Relaxed structures from a DFT study of interstitial N at the prismatic ⟨a⟩ edge dislocation in Co (P63/mmc)

They can include metastable forms and reference structures, such as a clean host or a free molecule. Learned potentials proposed many of the starting structures, and made any amorphous part.

The defect in the dipole's cell (Co648N, net moment 1071.5 μB), relaxed in RPBE with the first 426 atoms held:
649
Lattice="34.2018 0 0 1.196 26.1624 0 0 0 8.156" pbc="T T T"
Co 15.282 1.448 0.001
Co 2.027 1.491 0.001
Co 4.681 1.609 0.001
Co 12.645 1.569 0.001
Co 7.336 1.68 0.001
Co 10.004 1.654 0.001
Co 19.279 3.416 0.001
Co 32.184 3.433 0.001
Co 0.604 3.548 0.001
Co 16.681 3.523 0.001
Co 14.055 3.643 0.001
Co 3.256 3.677 0.001
Co 5.948 3.788 0.001
Co 8.689 3.794 0.001
Co 11.393 3.764 0.001
Co 20.625 5.539 0.001
Co 23.17 5.476 0.001
Co 25.712 5.454 0
Co 28.258 5.478 0
Co 30.814 5.542 0
Co 18.069 5.632 0.001
Co 33.387 5.639 0
Co 15.489 5.74 0.001
Co 1.791 5.756 0
Co 4.462 5.893 0
Co 12.86 5.859 0.001
Co 7.307 5.96 0.001
Co 10.089 5.976 0.001
Co 24.451 7.643 0
Co 26.961 7.641 0
Co 21.945 7.691 0.001
Co 29.471 7.686 0
Co 19.448 7.778 0.001
Co 31.973 7.774 0
Co 16.964 7.889 0.001
Co 34.456 7.896 0.001
Co 14.511 8.026 0.001
Co 2.693 8.055 0.001
Co 12.108 8.194 0.001
Co 5.075 8.252 0.001
Co 7.418 8.374 0.002
Co 9.756 8.363 0.001
Co 25.699 9.824 0
Co 28.177 9.848 0
Co 20.755 9.941 0.001
Co 23.222 9.857 0
Co 30.647 9.928 0
Co 33.101 10.05 0.001
Co 18.301 10.056 0.001
Co 1.332 10.203 0.001
Co 15.864 10.191 0.001
Co 13.442 10.341 0.001
Co 3.75 10.373 0.001
Co 6.172 10.517 0.001
Co 11.025 10.488 0.001
Co 8.597 10.565 0.001
Co 22.016 12.106 0.001
Co 19.579 12.227 0.001
Co 31.811 12.207 0.001
Co 17.148 12.363 0.001
Co 34.24 12.359 0.001
Co 2.466 12.515 0.001
Co 14.72 12.501 0.001
Co 4.905 12.645 0.001
Co 12.286 12.629 0.001
Co 7.365 12.718 0.001
Co 9.833 12.71 0.001
Co 18.404 14.535 0.001
Co 1.202 14.665 0.001
Co 15.973 14.668 0.001
Co 3.648 14.791 0.001
Co 13.531 14.785 0.001
Co 6.114 14.875 0.001
Co 8.594 14.902 0.001
Co 11.071 14.87 0.001
Co 17.246 16.829 0.001
Co 2.369 16.935 0.001
Co 14.794 16.94 0.001
Co 4.845 17.024 0.001
Co 12.322 17.026 0.001
Co 7.337 17.072 0.001
Co 9.833 17.072 0.001
Co 16.109 19.079 0.001
Co 3.535 19.158 0.001
Co 6.054 19.223 0.001
Co 8.577 19.248 0.001
Co 11.097 19.229 0.001
Co 13.61 19.169 0.001
Co 4.732 21.344 0.001
Co 14.95 21.284 0.001
Co 7.291 21.399 0.001
Co 9.845 21.406 0.001
Co 12.396 21.365 0.001
Co 3.377 23.429 0.001
Co 16.319 23.366 0.001
Co 5.975 23.517 0.001
Co 11.141 23.542 0.001
Co 13.726 23.47 0.001
Co 8.561 23.56 0.001
Co 1.986 25.481 0.001
Co 15.089 25.548 0.001
Co 4.62 25.599 0.001
Co 12.473 25.646 0.001
Co 7.243 25.683 0.001
Co 9.857 25.705 0.001
Co 16.566 0.744 2.04
Co 0.731 0.806 2.04
Co 3.376 0.924 2.04
Co 13.939 0.867 2.04
Co 6.025 1.021 2.04
Co 8.662 1.047 2.04
Co 11.309 0.97 2.04
Co 17.96 2.802 2.04
Co 33.513 2.845 2.04
Co 15.352 2.922 2.04
Co 1.942 2.969 2.04
Co 12.724 3.042 2.04
Co 4.597 3.087 2.04
Co 10.064 3.137 2.04
Co 7.308 3.195 2.04
Co 21.884 4.802 2.04
Co 29.547 4.817 2.04
Co 19.329 4.884 2.04
Co 32.116 4.905 2.04
Co 0.498 5.011 2.04
Co 16.766 4.986 2.04
Co 3.113 5.12 2.04
Co 14.178 5.092 2.04
Co 5.794 5.2 2.04
Co 8.76 5.176 2.04
Co 11.54 5.184 2.04
Co 23.183 6.936 2.039
Co 25.704 6.915 2.039
Co 28.227 6.94 2.039
Co 20.671 6.998 2.04
Co 30.746 7.003 2.039
Co 18.172 7.089 2.04
Co 33.251 7.098 2.04
Co 1.523 7.213 2.04
Co 15.695 7.195 2.04
Co 3.937 7.349 2.04
Co 13.263 7.314 2.04
Co 10.896 7.438 2.04
Co 6.281 7.463 2.041
Co 8.582 7.479 2.041
Co 21.96 9.141 2.04
Co 24.448 9.093 2.039
Co 26.944 9.091 2.039
Co 29.437 9.137 2.039
Co 19.489 9.227 2.04
Co 31.914 9.225 2.04
Co 17.037 9.339 2.04
Co 34.367 9.346 2.04
Co 2.593 9.495 2.04
Co 14.605 9.47 2.04
Co 12.192 9.616 2.04
Co 5.001 9.655 2.04
Co 9.791 9.741 2.04
Co 7.399 9.761 2.041
Co 23.212 11.297 2.04
Co 25.688 11.263 2.039
Co 28.169 11.288 2.039
Co 20.752 11.383 2.04
Co 30.635 11.369 2.039
Co 18.31 11.501 2.04
Co 33.081 11.494 2.04
Co 1.31 11.644 2.04
Co 15.879 11.634 2.04
Co 3.734 11.798 2.04
Co 13.454 11.774 2.04
Co 6.161 11.919 2.04
Co 11.028 11.897 2.04
Co 8.596 11.958 2.04
Co 19.564 13.668 2.04
Co 17.136 13.806 2.04
Co 34.246 13.8 2.04
Co 14.705 13.942 2.04
Co 2.472 13.952 2.04
Co 4.911 14.076 2.04
Co 7.362 14.142 2.04
Co 9.819 14.136 2.04
Co 12.267 14.062 2.04
Co 18.42 15.979 2.04
Co 15.982 16.112 2.04
Co 3.635 16.233 2.04
Co 13.528 16.227 2.04
Co 6.105 16.314 2.04
Co 8.584 16.34 2.04
Co 11.061 16.309 2.04
Co 17.318 18.279 2.04
Co 2.308 18.386 2.04
Co 14.834 18.39 2.04
Co 4.811 18.475 2.04
Co 7.321 18.523 2.04
Co 9.83 18.522 2.04
Co 12.336 18.475 2.04
Co 16.21 20.536 2.04
Co 3.465 20.619 2.04
Co 13.654 20.628 2.04
Co 6.022 20.685 2.04
Co 8.568 20.71 2.04
Co 11.11 20.689 2.04
Co 4.695 22.818 2.04
Co 12.416 22.836 2.04
Co 14.999 22.752 2.04
Co 7.276 22.873 2.04
Co 9.846 22.879 2.04
Co 16.37 24.843 2.04
Co 3.33 24.912 2.04
Co 5.953 25.005 2.04
Co 8.555 25.049 2.04
Co 11.148 25.03 2.04
Co 13.756 24.95 2.04
Co 15.282 1.448 4.079
Co 2.027 1.491 4.079
Co 4.681 1.609 4.079
Co 12.645 1.569 4.079
Co 7.336 1.68 4.079
Co 10.004 1.654 4.079
Co 19.279 3.416 4.079
Co 32.184 3.433 4.079
Co 0.604 3.548 4.078
Co 16.681 3.523 4.079
Co 14.055 3.643 4.079
Co 3.256 3.677 4.079
Co 5.948 3.788 4.079
Co 8.689 3.794 4.079
Co 11.393 3.764 4.079
Co 20.625 5.539 4.079
Co 23.17 5.476 4.079
Co 25.712 5.454 4.078
Co 28.258 5.478 4.078
Co 30.814 5.542 4.078
Co 18.069 5.632 4.079
Co 33.387 5.639 4.078
Co 15.489 5.74 4.079
Co 1.791 5.756 4.078
Co 4.462 5.893 4.078
Co 12.86 5.859 4.079
Co 7.307 5.96 4.079
Co 10.089 5.976 4.079
Co 24.451 7.643 4.078
Co 26.961 7.641 4.078
Co 21.945 7.691 4.079
Co 29.471 7.686 4.078
Co 19.448 7.778 4.079
Co 31.973 7.774 4.078
Co 16.964 7.889 4.079
Co 34.456 7.897 4.079
Co 14.511 8.026 4.079
Co 2.693 8.055 4.079
Co 12.108 8.194 4.079
Co 5.075 8.252 4.079
Co 7.418 8.374 4.08
Co 9.756 8.363 4.079
Co 25.699 9.824 4.078
Co 28.177 9.848 4.078
Co 20.755 9.941 4.079
Co 23.222 9.857 4.078
Co 30.647 9.928 4.078
Co 33.101 10.05 4.079
Co 18.301 10.056 4.079
Co 1.332 10.203 4.079
Co 15.864 10.191 4.079
Co 13.442 10.341 4.079
Co 3.75 10.373 4.079
Co 6.172 10.517 4.079
Co 11.025 10.488 4.079
Co 8.597 10.565 4.079
Co 22.016 12.106 4.079
Co 19.579 12.227 4.079
Co 31.811 12.207 4.079
Co 17.148 12.363 4.079
Co 34.24 12.359 4.079
Co 2.466 12.515 4.079
Co 14.72 12.501 4.079
Co 4.905 12.645 4.079
Co 12.286 12.629 4.079
Co 7.365 12.718 4.079
Co 9.833 12.71 4.079
Co 18.404 14.535 4.079
Co 1.202 14.665 4.079
Co 15.973 14.668 4.079
Co 3.648 14.791 4.079
Co 13.531 14.785 4.079
Co 6.114 14.875 4.079
Co 8.594 14.902 4.079
Co 11.071 14.87 4.079
Co 17.246 16.829 4.079
Co 2.369 16.935 4.079
Co 14.794 16.94 4.079
Co 4.845 17.024 4.079
Co 12.322 17.026 4.079
Co 7.337 17.072 4.079
Co 9.833 17.072 4.079
Co 16.109 19.079 4.079
Co 3.535 19.158 4.079
Co 6.054 19.223 4.079
Co 8.577 19.248 4.079
Co 11.097 19.229 4.079
Co 13.61 19.169 4.079
Co 4.732 21.344 4.079
Co 14.95 21.284 4.079
Co 7.291 21.399 4.079
Co 9.845 21.406 4.079
Co 12.396 21.365 4.079
Co 3.377 23.429 4.079
Co 16.319 23.366 4.079
Co 5.975 23.517 4.079
Co 11.141 23.542 4.079
Co 13.726 23.47 4.079
Co 8.561 23.56 4.079
Co 1.986 25.481 4.079
Co 15.089 25.548 4.079
Co 4.62 25.599 4.079
Co 12.473 25.646 4.079
Co 7.243 25.683 4.079
Co 9.857 25.705 4.079
Co 16.566 0.744 6.118
Co 0.731 0.806 6.118
Co 3.376 0.924 6.118
Co 13.939 0.867 6.118
Co 6.025 1.021 6.118
Co 8.662 1.047 6.118
Co 11.309 0.97 6.118
Co 17.96 2.802 6.118
Co 33.513 2.845 6.118
Co 15.352 2.922 6.118
Co 1.942 2.969 6.118
Co 12.724 3.042 6.118
Co 4.597 3.087 6.118
Co 10.064 3.137 6.118
Co 7.308 3.195 6.118
Co 21.884 4.802 6.118
Co 29.547 4.817 6.118
Co 19.329 4.884 6.118
Co 32.116 4.905 6.118
Co 0.498 5.011 6.118
Co 16.766 4.986 6.118
Co 3.113 5.12 6.118
Co 14.178 5.092 6.118
Co 5.794 5.2 6.118
Co 8.76 5.176 6.118
Co 11.54 5.184 6.118
Co 23.183 6.936 6.117
Co 25.704 6.915 6.117
Co 28.227 6.94 6.117
Co 20.671 6.998 6.118
Co 30.746 7.003 6.117
Co 18.172 7.089 6.118
Co 33.251 7.098 6.118
Co 1.523 7.213 6.118
Co 15.695 7.195 6.118
Co 3.937 7.349 6.118
Co 13.263 7.314 6.118
Co 10.896 7.438 6.118
Co 6.281 7.463 6.119
Co 8.582 7.479 6.119
Co 21.96 9.141 6.118
Co 24.448 9.093 6.117
Co 26.944 9.091 6.117
Co 29.437 9.137 6.117
Co 19.489 9.227 6.118
Co 31.914 9.225 6.118
Co 17.037 9.339 6.118
Co 34.367 9.346 6.118
Co 2.593 9.495 6.118
Co 14.605 9.47 6.118
Co 12.192 9.616 6.118
Co 5.001 9.655 6.118
Co 9.791 9.741 6.118
Co 7.399 9.761 6.119
Co 23.212 11.297 6.118
Co 25.688 11.263 6.117
Co 28.169 11.288 6.117
Co 20.752 11.383 6.118
Co 30.635 11.369 6.117
Co 18.31 11.501 6.118
Co 33.081 11.494 6.118
Co 1.31 11.644 6.118
Co 15.879 11.634 6.118
Co 3.734 11.798 6.118
Co 13.454 11.774 6.118
Co 6.161 11.919 6.118
Co 11.028 11.897 6.118
Co 8.596 11.958 6.118
Co 19.564 13.668 6.118
Co 17.136 13.806 6.118
Co 34.246 13.8 6.118
Co 14.705 13.942 6.118
Co 2.472 13.952 6.118
Co 4.911 14.076 6.118
Co 7.362 14.142 6.118
Co 9.819 14.136 6.118
Co 12.267 14.062 6.118
Co 18.42 15.979 6.118
Co 15.982 16.112 6.118
Co 3.635 16.233 6.118
Co 13.528 16.227 6.118
Co 6.105 16.314 6.118
Co 8.584 16.34 6.118
Co 11.061 16.309 6.118
Co 17.318 18.279 6.118
Co 2.308 18.386 6.118
Co 14.834 18.39 6.118
Co 4.811 18.475 6.118
Co 7.321 18.523 6.118
Co 9.83 18.522 6.118
Co 12.336 18.475 6.118
Co 16.21 20.536 6.118
Co 3.465 20.619 6.118
Co 13.654 20.628 6.118
Co 6.022 20.685 6.118
Co 8.568 20.71 6.118
Co 11.11 20.689 6.118
Co 4.695 22.818 6.118
Co 12.416 22.836 6.118
Co 14.999 22.752 6.118
Co 7.276 22.873 6.118
Co 9.846 22.879 6.118
Co 16.37 24.843 6.118
Co 3.33 24.912 6.118
Co 5.953 25.005 6.118
Co 8.555 25.049 6.118
Co 11.148 25.03 6.118
Co 13.756 24.95 6.118
Co 23.124 1.144 0
Co 25.721 1.117 0.003
Co 20.514 1.225 0.001
Co 28.324 1.159 0
Co 17.902 1.329 0.001
Co 30.948 1.25 0.001
Co 33.584 1.364 0.001
Co 21.862 3.333 0.001
Co 24.433 3.288 0.001
Co 27.002 3.291 0.001
Co 29.582 3.343 0.001
Co 24.462 12.026 0.001
Co 26.92 12.016 0.001
Co 29.373 12.079 0
Co 25.686 14.196 0.003
Co 28.125 14.228 0.003
Co 23.254 14.27 0.002
Co 20.829 14.398 0.001
Co 30.553 14.354 0.001
Co 32.975 14.514 0
Co 24.496 16.42 0.003
Co 26.89 16.366 0.006
Co 29.289 16.488 0
Co 22.094 16.559 0
Co 19.679 16.701 0.001
Co 31.696 16.662 0
Co 34.121 16.813 0
Co 25.722 18.629 0.038
Co 28.018 18.642 0.031
Co 18.587 18.972 0.001
Co 1.034 19.064 0
Co 25.398 20.922 0.008
Co 28.501 20.917 0.003
Co 22.7 20.988 0.002
Co 31.174 21.041 0
Co 20.08 21.079 0
Co 17.507 21.183 0.001
Co 33.789 21.152 0
Co 2.166 21.258 0.001
Co 21.531 23.137 -0.001
Co 24.166 23.052 0.008
Co 29.695 23.083 0.009
Co 18.915 23.253 0.001
Co 34.969 23.319 0.001
Co 25.605 25.131 0.001
Co 28.243 25.146 0.001
Co 22.953 25.21 0
Co 30.9 25.24 0
Co 20.326 25.311 0.001
Co 17.705 25.429 0.001
Co 33.547 25.358 0.001
Co 26.94 23.03 0.054
Co 21.799 0.526 2.041
Co 24.418 0.455 2.041
Co 27.03 0.469 2.041
Co 19.184 0.627 2.04
Co 29.656 0.562 2.041
Co 32.291 0.682 2.04
Co 23.138 2.624 2.04
Co 25.717 2.601 2.041
Co 28.301 2.641 2.04
Co 20.551 2.702 2.04
Co 30.899 2.733 2.04
Co 24.436 4.758 2.04
Co 26.988 4.763 2.04
Co 26.917 13.441 2.041
Co 21.997 13.541 2.041
Co 24.447 13.455 2.041
Co 29.381 13.51 2.04
Co 31.821 13.642 2.04
Co 25.688 15.594 2.044
Co 28.119 15.633 2.043
Co 23.259 15.685 2.042
Co 20.843 15.833 2.039
Co 30.542 15.778 2.04
Co 32.957 15.954 2.039
Co 1.186 16.108 2.04
Co 24.54 17.803 2.043
Co 26.882 17.773 2.049
Co 29.23 17.889 2.037
Co 22.182 17.986 2.039
Co 19.775 18.146 2.039
Co 31.605 18.1 2.038
Co 34.035 18.262 2.039
Co 24.064 20.174 2.023
Co 29.856 20.249 2.022
Co 21.381 20.31 2.035
Co 18.774 20.426 2.039
Co 32.502 20.401 2.036
Co 35.099 20.522 2.039
Co 22.845 22.414 2.041
Co 25.521 22.35 2.04
Co 28.354 22.36 2.042
Co 20.205 22.529 2.04
Co 31.034 22.484 2.041
Co 17.592 22.646 2.04
Co 33.678 22.614 2.039
Co 2.095 22.729 2.04
Co 24.255 24.521 2.039
Co 21.618 24.608 2.037
Co 29.597 24.553 2.04
Co 18.989 24.725 2.04
Co 32.251 24.672 2.038
Co 34.897 24.799 2.04
Co 26.927 24.473 2.054
Co 26.941 20.21 2.163
Co 26.937 22.887 4.047
Co 23.129 1.135 4.079
Co 25.721 1.106 4.08
Co 28.318 1.149 4.079
Co 20.515 1.225 4.079
Co 30.946 1.249 4.079
Co 17.902 1.33 4.079
Co 33.584 1.364 4.079
Co 21.863 3.331 4.079
Co 24.434 3.284 4.079
Co 27.001 3.288 4.079
Co 29.581 3.341 4.079
Co 24.463 12.028 4.079
Co 26.92 12.017 4.079
Co 29.373 12.08 4.078
Co 25.687 14.201 4.08
Co 28.124 14.233 4.08
Co 23.255 14.273 4.081
Co 20.83 14.399 4.079
Co 30.552 14.355 4.08
Co 32.975 14.514 4.079
Co 24.496 16.429 4.084
Co 26.891 16.386 4.088
Co 29.291 16.492 4.082
Co 22.094 16.561 4.078
Co 19.68 16.701 4.079
Co 31.696 16.662 4.077
Co 34.121 16.813 4.078
Co 23.406 18.732 4.071
Co 25.728 18.658 4.08
Co 28.024 18.658 4.067
Co 30.36 18.803 4.072
Co 21.026 18.86 4.08
Co 32.77 18.948 4.079
Co 18.586 18.972 4.079
Co 1.035 19.064 4.079
Co 25.285 20.941 4.054
Co 28.598 20.925 4.056
Co 22.669 20.988 4.074
Co 31.199 21.039 4.073
Co 20.074 21.08 4.078
Co 17.506 21.184 4.079
Co 33.793 21.153 4.077
Co 2.167 21.259 4.078
Co 21.525 23.144 4.079
Co 24.163 23.057 4.08
Co 29.694 23.079 4.079
Co 32.344 23.199 4.079
Co 18.913 23.255 4.079
Co 34.97 23.32 4.079
Co 25.608 25.102 4.079
Co 28.239 25.114 4.079
Co 22.95 25.212 4.079
Co 30.901 25.239 4.079
Co 20.325 25.313 4.079
Co 17.705 25.43 4.079
Co 33.548 25.359 4.079
Co 26.95 20.136 5.895
Co 21.799 0.529 6.118
Co 24.415 0.461 6.117
Co 27.032 0.475 6.117
Co 19.184 0.627 6.118
Co 29.656 0.565 6.118
Co 32.291 0.682 6.118
Co 23.137 2.627 6.117
Co 25.717 2.603 6.117
Co 28.302 2.644 6.117
Co 20.551 2.702 6.118
Co 30.9 2.733 6.118
Co 24.436 4.759 6.117
Co 26.988 4.764 6.117
Co 26.917 13.44 6.118
Co 21.997 13.542 6.118
Co 24.447 13.454 6.118
Co 29.381 13.51 6.118
Co 31.821 13.643 6.118
Co 25.687 15.589 6.12
Co 28.12 15.629 6.119
Co 23.26 15.688 6.12
Co 20.844 15.834 6.117
Co 30.542 15.782 6.119
Co 32.957 15.955 6.117
Co 1.185 16.108 6.118
Co 24.547 17.812 6.126
Co 26.881 17.765 6.137
Co 29.219 17.901 6.121
Co 22.185 17.988 6.114
Co 19.776 18.146 6.117
Co 31.603 18.099 6.114
Co 34.035 18.262 6.117
Co 24.011 20.169 6.105
Co 29.904 20.245 6.109
Co 21.375 20.314 6.119
Co 18.772 20.426 6.117
Co 32.509 20.404 6.118
Co 35.101 20.522 6.117
Co 25.506 22.346 6.094
Co 22.851 22.419 6.112
Co 28.371 22.362 6.092
Co 20.201 22.531 6.118
Co 31.029 22.488 6.112
Co 17.591 22.647 6.118
Co 33.681 22.615 6.118
Co 2.096 22.729 6.118
Co 24.256 24.519 6.12
Co 26.927 24.499 6.094
Co 21.619 24.609 6.119
Co 29.597 24.551 6.119
Co 18.988 24.726 6.117
Co 32.249 24.673 6.119
Co 34.897 24.8 6.118
N 26.942 21.517 7.133
Co 23.402 18.728 8.154
Co 30.358 18.802 8.152
Co 21.026 18.857 8.154
Co 32.766 18.947 8.154
Co 32.34 23.194 8.155
